Relaxed structures from a DFT study of the reaction I* + H* → HI(g) (recombinative desorption) at two top atoms that surface each other across a trough (Si-I and Ge-H) on otherwise H-covered Si(110)

They can include metastable forms and reference structures, such as a clean host or a free molecule. Learned potentials proposed many of the starting structures, and made any amorphous part.

A slab (GeH23ISi59), relaxed in r2SCAN+rVV10 with the first 24 atoms held:
84
Lattice="11.5311 0 0 0 10.8716 0 0 0 25" pbc="T T F"
H 0 0.499 6
H 3.844 0.499 6
H 7.687 0.499 6
H 1.922 3.578 6
H 5.766 3.578 6
H 9.609 3.578 6
H 0 5.934 6
H 3.844 5.934 6
H 7.687 5.934 6
H 1.922 9.014 6
H 5.766 9.014 6
H 9.609 9.014 6
Si 0 1.359 7.217
Si 3.844 1.359 7.217
Si 7.687 1.359 7.217
Si 1.922 2.718 7.217
Si 5.766 2.718 7.217
Si 9.609 2.718 7.217
Si 0 6.795 7.217
Si 3.844 6.795 7.217
Si 7.687 6.795 7.217
Si 1.922 8.154 7.217
Si 5.766 8.154 7.217
Si 9.609 8.154 7.217
Si -0.001 -0.001 9.128
Si 3.846 0 9.129
Si 7.685 0 9.128
Si 1.924 4.079 9.128
Si 5.765 4.077 9.137
Si 9.607 4.081 9.126
Si 0 5.431 9.126
Si 3.844 5.436 9.131
Si 7.685 5.436 9.131
Si 1.923 9.513 9.13
Si 5.765 9.511 9.133
Si 9.608 9.513 9.128
Si 3.844 1.363 11.046
Si 7.687 1.366 11.042
Si 11.528 1.374 11.036
Si 1.923 2.723 11.047
Si 9.606 2.728 11.047
Si 0 6.786 11.044
Si 1.919 8.144 11.043
Si 9.612 8.145 11.04
Si 5.766 2.723 11.068
Si 3.844 6.787 11.056
Si 7.686 6.789 11.054
Si 5.765 8.146 11.051
Si 11.528 0.02 12.949
Si 1.904 9.521 12.944
Si 9.622 9.518 12.942
Si 3.838 10.854 12.945
Si 7.694 10.858 12.939
Si 1.92 4.073 12.973
Si 5.767 4.089 13.005
Si 9.608 4.079 12.974
Si 0 5.438 12.973
Si 3.836 5.434 12.984
Si 7.692 5.446 12.991
Si 5.769 9.506 12.967
Si 3.823 1.328 14.863
Si 7.709 1.328 14.86
Si 11.529 1.366 14.876
Si 5.766 2.626 14.857
Si 1.923 2.704 14.883
Si 9.605 2.707 14.882
Ge 3.822 6.843 14.914
Si 7.712 6.836 14.888
Si 11.524 6.82 14.875
Si 1.879 8.199 14.872
Si 5.793 8.173 14.901
Si 9.62 8.179 14.861
H 3.846 0.462 16.079
H 7.688 0.461 16.075
H 11.526 0.48 16.079
H 1.937 3.57 16.1
H 9.59 3.571 16.1
H 7.77 5.986 16.11
H 11.526 5.958 16.096
H 1.858 9.085 16.075
H 5.803 9.067 16.098
H 9.63 9.061 16.069
H 3.765 5.963 16.167
I 5.773 3.744 17.083
